Relaxed structures: P4/nmm SrTiN2(001) on Pnma BiCuS2(001)

5 cells of SrTiN2(001) on 3 of BiCuS2(001), with [100] along [010]; the film is strained by +0.4% and −4.4% in the plane and +1.9% along its normal. The learned potential PET-MAD placed the film on the substrate, for up to three pairs of terminations. DFT then relaxed up to 6 Å on each side of the interface, with the rest of the substrate held and the rest of the film rigid, and the same atoms of each slab alone.

The interface (24 Bi, 24 Cu, 60 N, 48 S, 30 Sr and 30 Ti atoms), relaxed in r2SCAN+rVV10:
216
Lattice="3.8918 0 0 0 18.536 0 0 0 64" pbc="T T F"
S 2.918 5.334 6.838
S 2.918 11.513 6.838
S 2.918 17.691 6.838
Cu 2.921 1.258 7.533
Cu 2.921 7.437 7.533
Cu 2.921 13.616 7.533
S 0.976 2.244 8.014
S 0.976 8.422 8.014
S 0.976 14.601 8.014
Bi 0.972 4.765 8.537
Bi 0.972 10.944 8.537
Bi 0.972 17.122 8.537
Bi 2.916 1.469 10.515
Bi 2.916 7.648 10.515
Bi 2.916 13.827 10.515
S 2.918 3.983 10.991
S 2.918 10.161 10.991
S 2.918 16.34 10.991
Cu 0.973 4.657 12.052
Cu 0.973 10.836 12.052
Cu 0.973 17.015 12.052
S 0.973 0.754 12.167
S 0.973 6.933 12.167
S 0.973 13.112 12.167
S 0.973 3.844 14.184
S 0.973 10.022 14.184
S 0.973 16.201 14.184
Cu 0.973 1.568 14.299
Cu 0.973 7.747 14.299
Cu 0.973 13.925 14.299
S 2.919 0.854 15.349
S 2.919 7.033 15.349
S 2.919 13.212 15.349
Bi 2.919 4.52 15.882
Bi 2.919 10.699 15.882
Bi 2.919 16.877 15.882
Bi 0.973 1.659 17.661
Bi 0.973 7.837 17.661
Bi 0.973 14.016 17.661
S 0.973 5.324 18.194
S 0.973 11.503 18.194
S 0.973 17.682 18.194
Cu 2.919 4.611 19.244
Cu 2.919 10.789 19.244
Cu 2.919 16.968 19.244
S 2.919 2.335 19.359
S 2.919 8.514 19.359
S 2.919 14.692 19.359
S 2.919 5.424 21.376
S 2.919 11.603 21.376
S 2.919 17.782 21.376
Cu 2.919 1.521 21.491
Cu 2.919 7.7 21.491
Cu 2.919 13.879 21.491
S 0.973 2.235 22.541
S 0.973 8.414 22.541
S 0.973 14.592 22.541
Bi 0.973 4.748 23.074
Bi 0.973 10.927 23.074
Bi 0.973 17.105 23.074
Bi 2.919 1.431 24.853
Bi 2.919 7.609 24.853
Bi 2.919 13.788 24.853
S 2.919 3.944 25.386
S 2.919 10.122 25.386
S 2.919 16.301 25.386
Cu 0.973 4.657 26.436
Cu 0.973 10.836 26.436
Cu 0.973 17.015 26.436
S 0.973 0.754 26.551
S 0.973 6.933 26.551
S 0.973 13.112 26.551
S 0.973 3.844 28.568
S 0.973 10.022 28.568
S 0.973 16.201 28.568
Cu 0.973 1.568 28.683
Cu 0.973 7.747 28.683
Cu 0.973 13.925 28.683
S 2.919 0.84 29.704
S 2.919 6.996 29.666
S 2.92 13.174 29.674
Bi 2.919 10.677 30.222
Bi 2.917 4.496 30.33
Bi 2.917 16.91 30.305
Bi 0.984 7.855 31.848
Bi 0.983 14.095 31.856
Bi 0.977 1.607 32.064
S 0.985 11.631 32.743
S 0.992 5.487 32.761
S 0.995 17.725 33.04
Cu 2.933 10.68 33.113
S 2.922 2.769 33.436
S 2.928 14.712 33.507
S 2.925 8.52 33.585
Cu 2.942 5.293 34.181
Cu 2.951 16.867 34.244
Sr 1.003 7.435 35.946
Sr 1.003 3.56 36.004
Sr 1.006 11.1 36.031
Sr 1.004 14.711 36.015
Sr 1.007 0.04 36.071
N 2.95 5.493 36.101
N 2.952 16.722 36.182
N 2.954 1.799 36.42
N 2.955 9.278 36.379
N 2.953 12.902 36.359
Ti 2.951 5.515 37.995
Ti 2.952 16.662 38.047
Ti 2.953 1.824 38.2
Ti 2.953 9.22 38.169
Ti 2.952 12.938 38.156
N 1.006 5.514 38.523
N 1.006 16.658 38.581
N 1.007 12.959 38.743
N 1.006 1.827 38.79
N 1.007 9.2 38.767
N 2.952 3.727 38.925
N 2.952 7.308 38.906
N 2.953 14.841 38.909
N 2.953 18.466 38.943
N 2.953 11.081 38.958
Ti 1.006 3.701 39.476
Ti 1.006 7.344 39.467
Ti 1.007 11.082 39.497
Ti 1.007 14.814 39.473
Ti 1.007 18.484 39.486
N 1.007 3.67 41.314
N 1.007 7.377 41.314
N 1.007 11.085 41.314
N 1.007 14.792 41.314
N 1.007 18.499 41.314
Sr 2.953 1.817 41.456
Sr 2.953 5.524 41.456
Sr 2.953 9.232 41.456
Sr 2.953 12.939 41.456
Sr 2.953 16.646 41.456
Sr 1.007 3.671 43.95
Sr 1.007 7.378 43.95
Sr 1.007 11.085 43.95
Sr 1.007 14.792 43.95
Sr 1.007 18.5 43.95
N 2.953 1.817 44.092
N 2.953 5.524 44.092
N 2.953 9.231 44.092
N 2.953 12.938 44.092
N 2.953 16.645 44.092
Ti 2.953 1.816 45.931
Ti 2.953 5.524 45.931
Ti 2.953 9.231 45.931
Ti 2.953 12.938 45.931
Ti 2.953 16.645 45.931
N 1.007 1.816 46.503
N 1.007 5.523 46.503
N 1.007 9.23 46.503
N 1.007 12.937 46.503
N 1.007 16.645 46.503
N 2.953 3.669 46.742
N 2.953 7.376 46.742
N 2.953 11.084 46.742
N 2.953 14.791 46.742
N 2.953 18.498 46.742
Ti 1.007 3.67 47.313
Ti 1.007 7.377 47.313
Ti 1.007 11.084 47.313
Ti 1.007 14.792 47.313
Ti 1.007 18.499 47.313
N 1.007 3.67 49.153
N 1.007 7.377 49.153
N 1.007 11.085 49.153
N 1.007 14.792 49.153
N 1.007 18.499 49.153
Sr 2.953 1.817 49.295
Sr 2.953 5.524 49.295
Sr 2.953 9.232 49.295
Sr 2.953 12.939 49.295
Sr 2.953 16.646 49.295
Sr 1.007 3.671 51.789
Sr 1.007 7.378 51.789
Sr 1.007 11.085 51.789
Sr 1.007 14.792 51.789
Sr 1.007 18.5 51.789
N 2.953 1.817 51.931
N 2.953 5.524 51.931
N 2.953 9.231 51.931
N 2.953 12.938 51.931
N 2.953 16.645 51.931
Ti 2.953 1.818 53.768
Ti 2.953 5.525 53.768
Ti 2.953 9.232 53.768
Ti 2.953 12.939 53.768
Ti 2.953 16.647 53.768
N 1.005 1.818 54.301
N 1.005 5.525 54.301
N 1.005 9.232 54.301
N 1.005 12.94 54.301
N 1.005 16.647 54.301
N 2.951 3.67 54.59
N 2.951 7.378 54.59
N 2.951 11.085 54.59
N 2.951 14.792 54.59
N 2.951 18.499 54.59
Ti 1.008 3.673 55.13
Ti 1.008 7.38 55.13
Ti 1.008 11.087 55.13
Ti 1.008 14.795 55.13
Ti 1.008 18.502 55.13
N 1.008 3.671 56.955
N 1.008 7.378 56.955
N 1.008 11.085 56.955
N 1.008 14.792 56.955
N 1.008 18.5 56.955
Sr 2.957 1.822 57.161
Sr 2.957 5.529 57.161
Sr 2.957 9.236 57.161
Sr 2.957 12.943 57.161
Sr 2.957 16.65 57.161

The strained slab of P4/nmm SrTiN2(001) alone (60 N, 30 Sr and 30 Ti atoms), relaxed in r2SCAN+rVV10:
120
Lattice="3.8918 0 0 0 18.536 0 0 0 34.56" pbc="T T F"
Sr 1.012 3.663 6.786
Sr 1.013 7.37 6.786
Sr 1.012 11.077 6.787
Sr 1.012 14.784 6.786
Sr 1.012 18.491 6.786
N 2.958 1.809 6.95
N 2.958 5.516 6.95
N 2.958 9.223 6.95
N 2.958 12.931 6.95
N 2.958 16.637 6.95
Ti 2.958 1.809 8.773
Ti 2.958 5.516 8.773
Ti 2.958 9.223 8.773
Ti 2.958 12.931 8.773
Ti 2.958 16.638 8.773
N 1.012 1.809 9.337
N 1.012 5.516 9.336
N 1.012 9.223 9.336
N 1.012 12.931 9.336
N 1.012 16.638 9.336
N 2.958 3.663 9.582
N 2.958 7.37 9.582
N 2.958 11.077 9.582
N 2.958 14.784 9.582
N 2.958 18.491 9.582
Ti 1.012 3.663 10.145
Ti 1.012 7.37 10.145
Ti 1.012 11.077 10.145
Ti 1.012 14.784 10.145
Ti 1.012 18.491 10.145
N 1.012 3.662 11.977
N 1.012 7.37 11.977
N 1.012 11.077 11.977
N 1.012 14.784 11.977
N 1.012 18.491 11.977
Sr 2.958 1.81 12.119
Sr 2.958 5.517 12.119
Sr 2.958 9.224 12.119
Sr 2.958 12.931 12.119
Sr 2.958 16.638 12.119
Sr 1.013 3.663 14.613
Sr 1.013 7.37 14.613
Sr 1.013 11.077 14.613
Sr 1.013 14.785 14.613
Sr 1.013 18.492 14.613
N 2.958 1.809 14.755
N 2.958 5.516 14.755
N 2.958 9.223 14.755
N 2.958 12.931 14.755
N 2.958 16.638 14.755
Ti 2.958 1.809 16.594
Ti 2.958 5.516 16.594
Ti 2.958 9.223 16.594
Ti 2.958 12.93 16.594
Ti 2.958 16.637 16.594
N 1.012 1.808 17.165
N 1.012 5.515 17.165
N 1.012 9.222 17.165
N 1.012 12.93 17.165
N 1.012 16.637 17.165
N 2.958 3.662 17.404
N 2.958 7.369 17.404
N 2.958 11.076 17.404
N 2.958 14.783 17.404
N 2.958 18.49 17.404
Ti 1.012 3.662 17.976
Ti 1.012 7.37 17.976
Ti 1.012 11.077 17.976
Ti 1.012 14.784 17.976
Ti 1.012 18.491 17.976
N 1.012 3.662 19.815
N 1.012 7.37 19.815
N 1.012 11.077 19.815
N 1.012 14.784 19.815
N 1.012 18.491 19.815
Sr 2.958 1.81 19.957
Sr 2.958 5.517 19.957
Sr 2.958 9.224 19.957
Sr 2.958 12.931 19.957
Sr 2.958 16.638 19.957
Sr 1.013 3.663 22.451
Sr 1.013 7.37 22.451
Sr 1.013 11.077 22.451
Sr 1.013 14.785 22.451
Sr 1.013 18.492 22.451
N 2.958 1.809 22.593
N 2.958 5.516 22.593
N 2.958 9.223 22.593
N 2.958 12.931 22.593
N 2.958 16.638 22.593
Ti 2.959 1.81 24.43
Ti 2.959 5.517 24.43
Ti 2.959 9.225 24.43
Ti 2.959 12.932 24.43
Ti 2.959 16.639 24.43
N 1.011 1.81 24.964
N 1.011 5.518 24.964
N 1.011 9.225 24.964
N 1.011 12.932 24.964
N 1.011 16.639 24.964
N 2.957 3.663 25.253
N 2.957 7.37 25.253
N 2.957 11.077 25.253
N 2.957 14.784 25.253
N 2.957 18.491 25.253
Ti 1.013 3.665 25.793
Ti 1.013 7.372 25.793
Ti 1.013 11.08 25.793
Ti 1.013 14.787 25.793
Ti 1.013 18.494 25.793
N 1.013 3.663 27.618
N 1.013 7.37 27.618
N 1.013 11.078 27.618
N 1.013 14.785 27.618
N 1.013 18.492 27.618
Sr 2.962 1.814 27.823
Sr 2.962 5.521 27.823
Sr 2.962 9.228 27.823
Sr 2.962 12.935 27.823
Sr 2.962 16.643 27.823
